Relaxed point defects in TaO2 (P21/c)

Each is one defect in a periodic cell, named by the atoms that it adds and removes. Nearby atoms may have rearranged, and its site needn't be the most stable one. Unless it was free, the lattice is the bulk crystal's, which may come from another functional.

One O vacancy (O63Ta32), relaxed in r2SCAN:
95
Lattice="5.9496 0 9.6932 -5.9506 -9.7011 0.003 -5.9496 -19.4021 -9.6932" pbc="T T T"
O -7.517 -20.677 -8.362
Ta -9.067 -26.506 -7.358
Ta -8.753 -21.868 -7.34
Ta -6.088 -21.703 -7.233
O -4.518 -17.888 -6.252
O -7.381 -22.885 -6.181
O -5.905 -20.305 -5.853
O -8.689 -25.239 -5.784
Ta -4.478 -14.667 -5.238
Ta -4.3 -19.307 -4.879
Ta -7.55 -19.477 -4.807
Ta -7.416 -24.219 -4.627
O -6.009 -18.407 -3.9
O -5.89 -13.617 -3.935
O -2.999 -13.606 -3.915
O -5.95 -23.208 -3.829
O -2.871 -18.274 -3.781
O -2.885 -8.556 -3.82
O -4.458 -15.905 -3.603
O -7.472 -20.89 -3.462
O -4.558 -20.686 -3.467
O -4.453 -11.067 -3.517
O -7.404 -15.95 -3.371
O -7.399 -25.67 -3.349
Ta -5.793 -17.022 -2.504
Ta -5.786 -12.264 -2.533
Ta -5.789 -21.842 -2.353
Ta -3.152 -21.71 -2.294
Ta -3.136 -16.864 -2.342
Ta -3.071 -12.092 -2.325
O -1.532 -17.953 -1.476
O -1.524 -8.232 -1.477
O -4.41 -18.107 -1.385
O -4.391 -13.318 -1.387
O -1.466 -13.174 -1.406
O -4.465 -22.953 -1.322
O -6.148 -20.445 -1.054
O -6.061 -15.653 -1.063
O -5.938 -10.812 -1.102
O -5.989 -25.419 -1.023
O -2.978 -10.713 -1
O -2.94 -5.825 -0.954
O -2.928 -20.352 -0.943
O -2.912 -15.555 -0.91
Ta -1.293 -19.304 -0.097
Ta -1.379 -4.739 -0.058
Ta -1.415 -9.531 -0.034
Ta -4.634 -19.481 0.054
Ta -4.593 -14.665 0.074
Ta -1.264 -14.557 0.089
Ta -4.613 -9.742 0.081
Ta -4.579 -24.463 0.234
O -3.034 -18.401 0.938
O -2.997 -23.273 1.004
O -3.021 -13.62 1.009
O -2.985 -8.603 0.994
O 0.1 -3.712 1.039
O 0.007 -18.221 1.052
O 0.168 -13.403 1.13
O 0.031 -8.581 1.093
O -1.594 -10.994 1.343
O -4.429 -20.814 1.437
O -1.39 -6.118 1.424
O -4.516 -16.035 1.495
O -1.644 -15.958 1.484
O -4.403 -11.119 1.451
Ta 0.2 -16.694 2.346
Ta -2.918 -17.126 2.379
Ta -2.833 -12.216 2.358
Ta -0.163 -12.018 2.455
Ta -0.228 -7.207 2.549
O -1.574 -18.018 3.381
O 1.502 -13.074 3.401
O 1.451 -8.194 3.394
O 1.424 -3.367 3.404
O -1.407 -13.18 3.54
O -1.492 -8.332 3.462
O -3.076 -20.442 3.741
O -3.03 -15.622 3.785
O -3.053 -10.792 3.785
O -0.207 -15.527 3.909
O 0.047 -10.62 3.862
O -0.001 -5.822 3.918
Ta 1.622 -9.631 4.831
Ta 1.624 -4.73 4.785
Ta -1.714 -14.586 4.95
Ta -1.616 -9.788 4.916
O -0.019 -8.73 5.816
O 2.981 -3.686 5.953
O 1.38 -6.15 6.204
O -1.443 -11.162 6.291
Ta 0.149 -7.353 7.251
Ta 2.844 -7.147 7.316
O 4.474 -3.38 8.245
O 1.62 -8.391 8.311
